Relaxed structures: P63/mcm Zr5Ge3(10-10) on P4/nmm SnO(001)

2 cells of Zr5Ge3(10-10) on 6 of SnO(001), with [0001] along [110]; the film is strained by −0.1% and −4.0% in the plane and +1.1% along its normal. The learned potential PET-MAD placed the film on the substrate, for up to three pairs of terminations. DFT then relaxed up to 6 Å on each side of the interface, with the rest of the substrate held and the rest of the film rigid, and the same atoms of each slab alone.

The interface (24 Ge, 60 O, 60 Sn and 40 Zr atoms), relaxed in r2SCAN+rVV10:
184
Lattice="3.7972 3.7972 0 -11.3917 11.3917 0 0 0 50.4" pbc="T T F"
Sn -0.005 1.901 7.099
Sn -3.802 5.698 7.099
Sn -0.005 5.698 7.099
Sn -7.599 9.496 7.099
Sn -3.802 9.496 7.099
Sn -7.599 13.293 7.099
O 1.893 1.902 8.262
O -0.006 3.801 8.261
O 3.792 3.801 8.261
O -1.905 5.699 8.262
O 1.893 5.699 8.262
O -3.803 7.598 8.261
O -0.006 7.598 8.261
O -5.702 9.496 8.262
O -1.905 9.496 8.262
O -7.6 11.395 8.261
O -3.803 11.395 8.261
O -5.702 13.294 8.262
Sn -1.903 3.8 9.414
Sn 1.894 3.801 9.414
Sn -5.7 7.598 9.414
Sn -1.903 7.598 9.414
Sn -9.497 11.395 9.414
Sn -5.7 11.395 9.414
Sn 0 1.899 12.005
Sn -3.797 5.696 12.005
Sn 0 5.696 12.005
Sn -7.594 9.493 12.005
Sn -3.797 9.493 12.005
Sn -7.594 13.29 12.005
O 0 0 13.157
O -1.899 1.899 13.157
O 1.899 1.899 13.157
O -3.797 3.797 13.157
O 0 3.797 13.157
O -5.696 5.696 13.157
O -1.899 5.696 13.157
O -7.594 7.594 13.157
O -3.797 7.594 13.157
O -9.493 9.493 13.157
O -5.696 9.493 13.157
O -7.594 11.392 13.157
Sn -1.899 3.797 14.309
Sn 1.899 3.797 14.309
Sn -5.696 7.594 14.309
Sn -1.899 7.594 14.309
Sn -9.493 11.392 14.309
Sn -5.696 11.392 14.309
Sn 0 1.899 16.776
Sn -3.797 5.696 16.776
Sn 0 5.696 16.776
Sn -7.594 9.493 16.776
Sn -3.797 9.493 16.776
Sn -7.594 13.29 16.776
O 0 0 17.928
O -1.899 1.899 17.928
O 1.899 1.899 17.928
O -3.797 3.797 17.928
O 0 3.797 17.928
O -5.696 5.696 17.928
O -1.899 5.696 17.928
O -7.594 7.594 17.928
O -3.797 7.594 17.928
O -9.493 9.493 17.928
O -5.696 9.493 17.928
O -7.594 11.392 17.928
Sn -1.899 3.797 19.079
Sn 1.899 3.797 19.079
Sn -5.696 7.594 19.079
Sn -1.899 7.594 19.079
Sn -9.493 11.392 19.079
Sn -5.696 11.392 19.079
Sn 0 1.899 21.547
Sn -3.797 5.696 21.547
Sn 0 5.696 21.547
Sn -7.594 9.493 21.547
Sn -3.797 9.493 21.547
Sn -7.594 13.29 21.547
O 0 0 22.698
O -1.899 1.899 22.698
O 1.899 1.899 22.698
O -3.797 3.797 22.698
O 0 3.797 22.698
O -5.696 5.696 22.698
O -1.899 5.696 22.698
O -7.594 7.594 22.698
O -3.797 7.594 22.698
O -9.493 9.493 22.698
O -5.696 9.493 22.698
O -7.594 11.392 22.698
Sn -1.899 3.797 23.85
Sn 1.899 3.797 23.85
Sn -5.696 7.594 23.85
Sn -1.899 7.594 23.85
Sn -9.493 11.392 23.85
Sn -5.696 11.392 23.85
Sn 0.132 1.956 26.291
Sn -3.674 5.621 26.311
Sn -3.855 9.362 26.292
Sn -7.521 13.166 26.309
Sn 0.168 5.683 26.392
Sn -7.582 9.327 26.393
O -1.884 9.348 27.281
O -11.248 11.376 27.281
O -1.702 1.95 27.465
O -1.769 5.664 27.505
O -3.778 7.489 27.469
O -3.848 11.198 27.465
O -7.564 11.264 27.506
O -9.387 13.269 27.469
O -3.659 3.777 27.59
O 0.221 3.837 27.608
O -5.737 9.274 27.609
O -5.678 13.153 27.589
Sn -1.822 7.605 28.54
Sn -9.505 11.315 28.54
Sn 2.125 3.775 28.642
Sn -5.674 7.369 28.642
Sn -1.736 3.772 28.722
Sn -5.671 11.23 28.722
Zr -0.017 0.03 31.092
Zr -2.362 6.108 31.137
Zr -1.927 9.512 31.092
Zr -8.005 11.856 31.137
Zr -1.232 3.108 31.554
Zr 0.748 4.959 31.565
Zr -6.856 8.747 31.566
Zr -5.006 10.726 31.554
Ge 1.498 2.269 31.905
Ge -0.105 7.648 31.888
Ge -4.166 7.996 31.905
Ge -9.546 9.599 31.889
Ge -1.019 1.046 33.575
Ge -1.303 5.109 33.579
Ge -2.943 10.513 33.575
Ge -7.007 10.797 33.579
Zr -4.025 5.918 33.909
Zr -2.122 7.81 33.93
Zr -9.707 11.617 33.93
Zr -7.815 13.52 33.909
Zr 0.513 3.293 34.493
Zr 0.945 6.647 34.49
Zr -8.544 8.549 34.49
Zr -5.19 8.981 34.493
Zr -0.688 0.689 36.279
Ge -4.326 4.327 36.278
Zr -1.652 5.451 36.278
Zr -6.383 6.384 36.279
Ge -3.712 7.51 36.278
Ge -10.022 10.023 36.278
Zr -7.348 11.147 36.278
Ge -9.407 13.206 36.278
Zr 0.501 3.298 38.071
Zr 0.954 6.639 38.07
Zr -5.195 8.994 38.071
Zr -4.742 12.335 38.07
Zr -4.017 5.917 38.627
Zr -2.119 7.815 38.626
Zr -9.713 11.613 38.627
Zr -7.814 13.511 38.626
Ge -1.014 1.014 39.01
Ge -1.328 5.123 39.011
Ge -6.71 6.71 39.01
Ge -7.024 10.819 39.011
Ge 1.526 2.271 40.605
Ge -3.866 3.867 40.604
Ge -4.17 7.967 40.605
Ge -9.562 9.563 40.604
Zr -1.17 3.068 40.965
Zr 0.728 4.968 40.962
Zr -6.866 8.764 40.965
Zr -4.968 10.663 40.962
Zr -2.36 6.153 41.56
Zr -1.884 9.475 41.561
Zr -8.056 11.849 41.56
Zr -7.579 15.17 41.561
Ge -1.441 1.442 43.304
Zr 1.1 2.697 43.262
Zr -3.444 3.444 43.261
Ge -0.898 4.701 43.304
Ge -7.137 7.137 43.304
Zr -4.596 8.393 43.262
Zr -9.139 9.14 43.261
Ge -6.594 10.396 43.304

The strained slab of P63/mcm Zr5Ge3(10-10) alone (24 Ge and 40 Zr atoms), relaxed in r2SCAN+rVV10:
64
Lattice="3.7972 3.7972 0 -11.3917 11.3917 0 0 0 25.6" pbc="T T F"
Zr -5.641 5.646 6.742
Zr -2.12 5.922 6.742
Zr -11.337 11.342 6.742
Zr -7.816 11.618 6.742
Ge 1.681 2.121 7.24
Zr -1.033 2.936 7.207
Ge -3.747 3.752 7.24
Zr 0.866 4.835 7.208
Ge -4.015 7.816 7.24
Zr -6.729 8.632 7.205
Ge -9.442 9.448 7.24
Zr -4.83 10.53 7.209
Ge -0.898 0.902 9.179
Ge -1.168 4.969 9.179
Ge -6.593 6.598 9.179
Ge -6.864 10.665 9.179
Zr -3.881 5.783 9.465
Zr -1.982 7.682 9.464
Zr -9.576 11.479 9.465
Zr -7.678 13.378 9.464
Zr -2.741 2.745 10.029
Zr 0.676 3.126 10.029
Zr -8.437 8.441 10.029
Zr -5.02 8.822 10.029
Ge -4.188 4.192 11.849
Zr -1.514 5.316 11.849
Ge -3.574 7.376 11.85
Ge -9.884 9.888 11.849
Zr -7.21 11.012 11.849
Ge -9.27 13.071 11.85
Zr -0.55 0.554 11.851
Zr -6.246 6.25 11.851
Zr -2.706 2.707 13.641
Zr 0.639 3.163 13.642
Zr -8.402 8.403 13.641
Zr -5.057 8.859 13.642
Zr -3.879 5.782 14.199
Zr -1.981 7.681 14.197
Zr -9.575 11.478 14.199
Zr -7.677 13.376 14.197
Ge -0.876 0.879 14.581
Ge -1.191 4.989 14.582
Ge -6.572 6.575 14.581
Ge -6.886 10.684 14.582
Ge 1.664 2.136 16.176
Ge -3.729 3.732 16.175
Ge -4.032 7.832 16.176
Ge -9.425 9.428 16.175
Zr -1.032 2.933 16.536
Zr 0.866 4.833 16.533
Zr -6.728 8.629 16.536
Zr -4.83 10.528 16.533
Zr -5.543 5.543 17.132
Zr -2.222 6.019 17.131
Zr -11.239 11.238 17.132
Zr -7.918 11.714 17.131
Zr 1.238 2.562 18.833
Zr -3.306 3.309 18.832
Zr -4.458 8.258 18.833
Zr -9.002 9.005 18.832
Ge -1.303 1.307 18.875
Ge -0.76 4.566 18.875
Ge -6.999 7.003 18.875
Ge -6.456 10.262 18.875

The interface (24 Ge, 60 O, 60 Sn and 40 Zr atoms), relaxed in r2SCAN+rVV10:
184
Lattice="3.7972 3.7972 0 -11.3917 11.3917 0 0 0 50.4" pbc="T T F"
Sn -0.005 1.901 7.023
Sn -3.802 5.698 7.023
Sn -0.005 5.698 7.023
Sn -7.599 9.496 7.023
Sn -3.802 9.496 7.023
Sn -7.599 13.293 7.023
O 1.893 1.902 8.185
O -0.006 3.801 8.184
O 3.792 3.801 8.184
O -1.905 5.699 8.185
O 1.893 5.699 8.185
O -3.803 7.598 8.184
O -0.006 7.598 8.184
O -5.702 9.496 8.185
O -1.905 9.496 8.185
O -7.6 11.395 8.184
O -3.803 11.395 8.184
O -5.702 13.294 8.185
Sn -1.903 3.8 9.337
Sn 1.894 3.801 9.337
Sn -5.7 7.598 9.337
Sn -1.903 7.598 9.337
Sn -9.497 11.395 9.337
Sn -5.7 11.395 9.337
Sn 0 1.899 11.928
Sn -3.797 5.696 11.928
Sn 0 5.696 11.928
Sn -7.594 9.493 11.928
Sn -3.797 9.493 11.928
Sn -7.594 13.29 11.928
O 0 0 13.08
O -1.899 1.899 13.08
O 1.899 1.899 13.08
O -3.797 3.797 13.08
O 0 3.797 13.08
O -5.696 5.696 13.08
O -1.899 5.696 13.08
O -7.594 7.594 13.08
O -3.797 7.594 13.08
O -9.493 9.493 13.08
O -5.696 9.493 13.08
O -7.594 11.392 13.08
Sn -1.899 3.797 14.232
Sn 1.899 3.797 14.232
Sn -5.696 7.594 14.232
Sn -1.899 7.594 14.232
Sn -9.493 11.392 14.232
Sn -5.696 11.392 14.232
Sn 0 1.899 16.699
Sn -3.797 5.696 16.699
Sn 0 5.696 16.699
Sn -7.594 9.493 16.699
Sn -3.797 9.493 16.699
Sn -7.594 13.29 16.699
O 0 0 17.851
O -1.899 1.899 17.851
O 1.899 1.899 17.851
O -3.797 3.797 17.851
O 0 3.797 17.851
O -5.696 5.696 17.851
O -1.899 5.696 17.851
O -7.594 7.594 17.851
O -3.797 7.594 17.851
O -9.493 9.493 17.851
O -5.696 9.493 17.851
O -7.594 11.392 17.851
Sn -1.899 3.797 19.002
Sn 1.899 3.797 19.002
Sn -5.696 7.594 19.002
Sn -1.899 7.594 19.002
Sn -9.493 11.392 19.002
Sn -5.696 11.392 19.002
Sn 0 1.899 21.47
Sn -3.797 5.696 21.47
Sn 0 5.696 21.47
Sn -7.594 9.493 21.47
Sn -3.797 9.493 21.47
Sn -7.594 13.29 21.47
O 0 0 22.621
O -1.899 1.899 22.621
O 1.899 1.899 22.621
O -3.797 3.797 22.621
O 0 3.797 22.621
O -5.696 5.696 22.621
O -1.899 5.696 22.621
O -7.594 7.594 22.621
O -3.797 7.594 22.621
O -9.493 9.493 22.621
O -5.696 9.493 22.621
O -7.594 11.392 22.621
Sn -1.899 3.797 23.773
Sn 1.899 3.797 23.773
Sn -5.696 7.594 23.773
Sn -1.899 7.594 23.773
Sn -9.493 11.392 23.773
Sn -5.696 11.392 23.773
Sn -3.736 9.428 26.11
Sn -7.651 9.547 26.11
Sn 0.053 1.848 26.51
Sn -3.767 5.668 26.482
Sn -0.041 5.742 26.51
Sn -7.615 13.312 26.481
O -5.695 9.486 27.079
O -3.797 11.385 27.077
O -1.893 1.894 27.54
O 0.005 3.795 27.538
O -5.731 5.76 27.461
O -3.864 7.628 27.466
O -7.52 11.351 27.462
O -5.653 13.217 27.465
O -3.815 3.837 27.763
O -1.932 5.722 27.764
O -9.448 13.261 27.762
O -7.562 15.145 27.764
Sn -5.842 7.736 28.422
Sn -5.545 11.238 28.423
Sn -1.88 3.783 28.762
Sn 1.893 3.805 28.762
Sn -2.061 7.757 28.777
Sn -9.321 11.221 28.776
Ge -4.811 6.721 30.98
Ge -6.555 12.262 30.98
Ge 0.767 1.141 31.068
Ge -0.744 6.45 31.068
Zr -7.581 7.594 31.124
Zr -5.682 9.492 31.128
Zr -1.887 1.897 31.299
Zr 0.013 3.795 31.299
Zr -2.622 8.328 31.609
Zr -8.746 10.655 31.607
Zr -3.067 4.977 32.017
Zr -8.299 14.005 32.018
Ge -7.274 9.183 33.539
Ge -4.093 9.8 33.54
Zr 0.468 1.442 33.723
Ge -1.562 3.471 33.667
Ge 1.587 4.12 33.666
Zr -0.443 6.149 33.723
Zr -5.235 7.145 33.657
Zr -6.131 11.838 33.657
Zr -3.06 4.969 35.449
Zr -2.598 8.305 35.364
Zr -8.769 10.679 35.363
Zr -8.307 14.014 35.449
Zr -1.885 1.897 35.99
Zr 0.013 3.795 35.989
Zr -7.581 7.592 35.99
Zr -5.683 9.491 35.989
Ge 0.81 1.101 36.373
Ge -0.786 6.492 36.373
Ge -4.886 6.796 36.373
Ge -6.482 12.188 36.373
Ge 2.062 3.646 37.968
Ge -2.039 3.947 37.968
Ge -3.634 9.342 37.968
Ge -7.735 9.643 37.968
Zr -4.734 4.745 38.354
Zr -2.836 6.644 38.353
Zr -10.429 10.441 38.354
Zr -8.532 12.34 38.353
Zr -0.215 2.123 38.918
Zr 0.236 5.469 38.919
Zr -5.911 7.819 38.918
Zr -5.46 11.165 38.919
Zr 2.357 3.346 40.676
Zr -2.338 4.245 40.673
Ge -4.427 6.337 40.72
Ge -1.247 6.953 40.718
Zr -3.339 9.042 40.676
Zr -8.034 9.941 40.673
Ge -10.123 12.033 40.72
Ge -6.943 12.649 40.718
Zr 0.228 5.474 42.548
Zr -5.468 11.17 42.548
Zr -0.209 2.117 42.559
Zr -5.905 7.813 42.559
Zr -4.737 4.748 43.069
Zr -2.837 6.64 43.069
Zr -10.433 10.444 43.069
Zr -8.533 12.336 43.069
Ge 2.062 3.642 43.405
Ge -2.046 3.946 43.4
Ge -3.634 9.337 43.405
Ge -7.742 9.642 43.4

The strained slab of P63/mcm Zr5Ge3(10-10) alone (24 Ge and 40 Zr atoms), relaxed in r2SCAN+rVV10:
64
Lattice="3.7972 3.7972 0 -11.3917 11.3917 0 0 0 25.6" pbc="T T F"
Ge 0.793 1.118 6.542
Ge -0.763 6.471 6.543
Ge -4.903 6.814 6.542
Ge -6.459 12.167 6.543
Zr -1.884 1.897 6.959
Zr 0.017 3.794 6.959
Zr -7.58 7.593 6.96
Zr -5.679 9.49 6.959
Zr -3.065 4.976 7.422
Zr -2.6 8.309 7.423
Zr -8.761 10.672 7.422
Zr -8.296 14.005 7.423
Zr 0.474 1.438 9.301
Ge -1.598 3.51 9.264
Ge 1.629 4.081 9.264
Zr -0.443 6.152 9.301
Zr -5.222 7.134 9.301
Ge -7.294 9.206 9.264
Ge -4.067 9.777 9.264
Zr -6.139 11.848 9.301
Zr -3.066 4.978 11.064
Zr -2.6 8.309 11.065
Zr -8.762 10.674 11.064
Zr -8.295 14.005 11.065
Zr -1.882 1.896 11.619
Zr 0.016 3.795 11.618
Zr -7.578 7.592 11.619
Zr -5.68 9.491 11.618
Ge 0.812 1.1 12.002
Ge -0.783 6.492 12.003
Ge -4.883 6.796 12.002
Ge -6.479 12.187 12.003
Ge 2.065 3.646 13.597
Ge -2.036 3.946 13.597
Ge -3.631 9.342 13.597
Ge -7.732 9.642 13.597
Zr -4.731 4.745 13.983
Zr -2.833 6.644 13.983
Zr -10.427 10.441 13.983
Zr -8.529 12.34 13.983
Zr -0.212 2.123 14.547
Zr 0.239 5.469 14.549
Zr -5.908 7.819 14.547
Zr -5.457 11.165 14.549
Zr 2.36 3.346 16.305
Zr -2.335 4.245 16.303
Ge -4.425 6.337 16.349
Ge -1.244 6.952 16.348
Zr -3.336 9.042 16.305
Zr -8.031 9.941 16.303
Ge -10.12 12.033 16.349
Ge -6.94 12.648 16.348
Zr -0.206 2.117 18.189
Zr 0.231 5.474 18.178
Zr -5.902 7.813 18.189
Zr -5.465 11.169 18.178
Zr -4.735 4.748 18.699
Zr -2.835 6.64 18.699
Zr -10.43 10.444 18.699
Zr -8.53 12.336 18.699
Ge 2.064 3.641 19.034
Ge -2.043 3.946 19.03
Ge -3.631 9.337 19.034
Ge -7.739 9.641 19.03

The interface (24 Ge, 60 O, 60 Sn and 40 Zr atoms), relaxed in r2SCAN+rVV10:
184
Lattice="3.7972 3.7972 0 -11.3917 11.3917 0 0 0 50.4" pbc="T T F"
Sn -0.005 1.901 6.893
Sn -3.802 5.698 6.893
Sn -0.005 5.698 6.893
Sn -7.599 9.496 6.893
Sn -3.802 9.496 6.893
Sn -7.599 13.293 6.893
O 1.893 1.902 8.055
O -0.006 3.801 8.055
O 3.792 3.801 8.055
O -1.905 5.699 8.055
O 1.893 5.699 8.055
O -3.803 7.598 8.055
O -0.006 7.598 8.055
O -5.702 9.496 8.055
O -1.905 9.496 8.055
O -7.6 11.395 8.055
O -3.803 11.395 8.055
O -5.702 13.294 8.055
Sn -1.903 3.8 9.207
Sn 1.894 3.801 9.207
Sn -5.7 7.598 9.207
Sn -1.903 7.598 9.207
Sn -9.497 11.395 9.207
Sn -5.7 11.395 9.207
Sn 0 1.899 11.799
Sn -3.797 5.696 11.799
Sn 0 5.696 11.799
Sn -7.594 9.493 11.799
Sn -3.797 9.493 11.799
Sn -7.594 13.29 11.799
O 0 0 12.951
O -1.899 1.899 12.951
O 1.899 1.899 12.951
O -3.797 3.797 12.951
O 0 3.797 12.951
O -5.696 5.696 12.951
O -1.899 5.696 12.951
O -7.594 7.594 12.951
O -3.797 7.594 12.951
O -9.493 9.493 12.951
O -5.696 9.493 12.951
O -7.594 11.392 12.951
Sn -1.899 3.797 14.102
Sn 1.899 3.797 14.102
Sn -5.696 7.594 14.102
Sn -1.899 7.594 14.102
Sn -9.493 11.392 14.102
Sn -5.696 11.392 14.102
Sn 0 1.899 16.57
Sn -3.797 5.696 16.57
Sn 0 5.696 16.57
Sn -7.594 9.493 16.57
Sn -3.797 9.493 16.57
Sn -7.594 13.29 16.57
O 0 0 17.721
O -1.899 1.899 17.721
O 1.899 1.899 17.721
O -3.797 3.797 17.721
O 0 3.797 17.721
O -5.696 5.696 17.721
O -1.899 5.696 17.721
O -7.594 7.594 17.721
O -3.797 7.594 17.721
O -9.493 9.493 17.721
O -5.696 9.493 17.721
O -7.594 11.392 17.721
Sn -1.899 3.797 18.873
Sn 1.899 3.797 18.873
Sn -5.696 7.594 18.873
Sn -1.899 7.594 18.873
Sn -9.493 11.392 18.873
Sn -5.696 11.392 18.873
Sn 0 1.899 21.34
Sn -3.797 5.696 21.34
Sn 0 5.696 21.34
Sn -7.594 9.493 21.34
Sn -3.797 9.493 21.34
Sn -7.594 13.29 21.34
O 0 0 22.492
O -1.899 1.899 22.492
O 1.899 1.899 22.492
O -3.797 3.797 22.492
O 0 3.797 22.492
O -5.696 5.696 22.492
O -1.899 5.696 22.492
O -7.594 7.594 22.492
O -3.797 7.594 22.492
O -9.493 9.493 22.492
O -5.696 9.493 22.492
O -7.594 11.392 22.492
Sn -1.899 3.797 23.644
Sn 1.899 3.797 23.644
Sn -5.696 7.594 23.644
Sn -1.899 7.594 23.644
Sn -9.493 11.392 23.644
Sn -5.696 11.392 23.644
Sn -3.857 5.616 26.313
Sn 0.175 5.878 26.332
Sn -7.775 9.32 26.33
Sn -7.514 13.353 26.314
Sn 0.247 2.128 26.381
Sn -4.024 9.247 26.379
O -1.826 5.788 27.2
O -7.684 11.321 27.2
O -2.081 9.229 27.398
O -11.127 11.576 27.398
O 0.328 4.092 27.55
O -5.988 9.168 27.548
O -1.589 2.231 27.553
O -3.717 3.864 27.635
O -4.001 7.381 27.604
O -4.127 11.084 27.552
O -5.761 13.211 27.633
O -9.278 13.496 27.606
Sn 2.161 4.026 28.618
Sn -5.923 7.334 28.616
Sn -1.932 7.457 28.639
Sn -9.354 11.427 28.639
Sn -1.731 4.025 28.665
Sn -5.922 11.226 28.663
Zr -1.712 5.547 31.235
Ge 0.955 6.555 31.236
Ge -8.449 8.543 31.236
Zr -7.439 11.211 31.234
Ge 0.334 3.399 31.256
Zr 3.052 4.541 31.348
Zr -6.433 6.447 31.349
Ge -5.292 9.165 31.255
Zr 1.855 1.947 33.048
Zr -4.284 4.301 33.022
Zr -3.839 7.644 33.048
Zr -6.194 13.783 33.022
Zr -1.255 3.128 33.576
Zr 0.687 4.992 33.595
Zr -6.885 8.812 33.595
Zr -5.021 10.754 33.576
Ge -0.415 0.425 34.016
Ge -2.006 5.823 33.971
Ge -6.114 6.118 34.016
Ge -7.715 11.506 33.971
Ge 0.831 2.959 35.578
Ge 0.523 7.064 35.579
Ge -4.851 8.668 35.578
Ge -8.957 8.976 35.579
Zr -4.058 5.966 35.964
Zr -2.162 7.862 35.975
Zr -9.754 11.662 35.974
Zr -7.858 13.558 35.964
Zr -1.443 1.449 36.519
Zr -0.989 4.791 36.521
Zr -7.138 7.144 36.519
Zr -6.685 10.487 36.521
Zr 1.166 2.639 38.313
Zr -3.595 3.604 38.311
Ge -5.655 5.663 38.312
Ge -2.472 6.277 38.311
Zr -4.529 8.334 38.313
Zr -9.291 9.299 38.311
Ge -11.351 11.359 38.312
Ge -8.168 11.973 38.311
Zr -1.444 1.451 40.083
Zr -0.99 4.79 40.077
Zr -7.14 7.147 40.083
Zr -6.686 10.486 40.077
Zr -4.064 5.97 40.678
Zr -2.165 7.868 40.68
Zr -9.76 11.666 40.678
Zr -7.861 13.564 40.68
Ge 0.82 2.985 41.006
Ge -3.253 3.258 41.006
Ge -4.876 8.68 41.006
Ge -8.948 8.954 41.006
Ge -0.418 0.428 42.728
Ge -2.009 5.813 42.716
Ge -6.114 6.124 42.728
Ge -7.704 11.509 42.716
Zr -1.218 3.118 43.012
Zr 0.684 5.019 43.015
Zr -6.914 8.813 43.012
Zr -5.012 10.715 43.015
Zr 1.821 1.987 43.433
Zr -4.252 4.256 43.436
Zr -3.875 7.683 43.433
Zr -9.947 9.952 43.436

The strained slab of P63/mcm Zr5Ge3(10-10) alone (24 Ge and 40 Zr atoms), relaxed in r2SCAN+rVV10:
64
Lattice="3.7972 3.7972 0 -11.3917 11.3917 0 0 0 25.6" pbc="T T F"
Ge -2.795 2.805 6.704
Ge 0.361 3.446 6.704
Ge -8.491 8.5 6.704
Ge -5.335 9.141 6.704
Zr -0.79 0.799 6.776
Zr -1.645 5.452 6.776
Zr -6.486 6.495 6.776
Zr -7.341 11.147 6.776
Zr 1.853 1.953 8.458
Zr -4.288 4.297 8.458
Zr -3.842 7.649 8.458
Zr -9.984 9.993 8.458
Zr -1.217 3.125 9.058
Zr 0.681 5.024 9.057
Zr -6.913 8.821 9.058
Zr -5.015 10.719 9.057
Ge -0.414 0.423 9.424
Ge -2.021 5.827 9.425
Ge -6.11 6.119 9.424
Ge -7.716 11.523 9.425
Ge 0.838 2.968 11.022
Ge -3.274 3.282 11.021
Ge -4.857 8.664 11.022
Ge -8.97 8.978 11.021
Zr -4.065 5.973 11.404
Zr -2.167 7.872 11.405
Zr -9.761 11.669 11.404
Zr -7.863 13.568 11.405
Zr -1.444 1.453 11.958
Zr -0.991 4.796 11.961
Zr -7.14 7.149 11.958
Zr -6.687 10.492 11.961
Zr 1.165 2.643 13.753
Zr -3.597 3.608 13.751
Ge -5.657 5.668 13.752
Ge -2.474 6.282 13.751
Zr -4.531 8.339 13.753
Zr -9.293 9.304 13.751
Ge -11.352 11.364 13.752
Ge -8.17 11.978 13.751
Zr -1.446 1.456 15.522
Zr -0.992 4.795 15.516
Zr -7.141 7.151 15.522
Zr -6.688 10.491 15.516
Zr -4.066 5.975 16.118
Zr -2.166 7.873 16.119
Zr -9.762 11.671 16.118
Zr -7.862 13.569 16.119
Ge 0.818 2.989 16.445
Ge -3.254 3.262 16.446
Ge -4.878 8.685 16.445
Ge -8.95 8.958 16.446
Ge -0.42 0.433 18.168
Ge -2.01 5.818 18.155
Ge -6.116 6.128 18.168
Ge -7.706 11.514 18.155
Zr -1.22 3.122 18.451
Zr 0.682 5.024 18.455
Zr -6.916 8.818 18.451
Zr -5.014 10.719 18.455
Zr 1.819 1.992 18.873
Zr -4.253 4.261 18.875
Zr -3.877 7.688 18.873
Zr -9.949 9.957 18.875
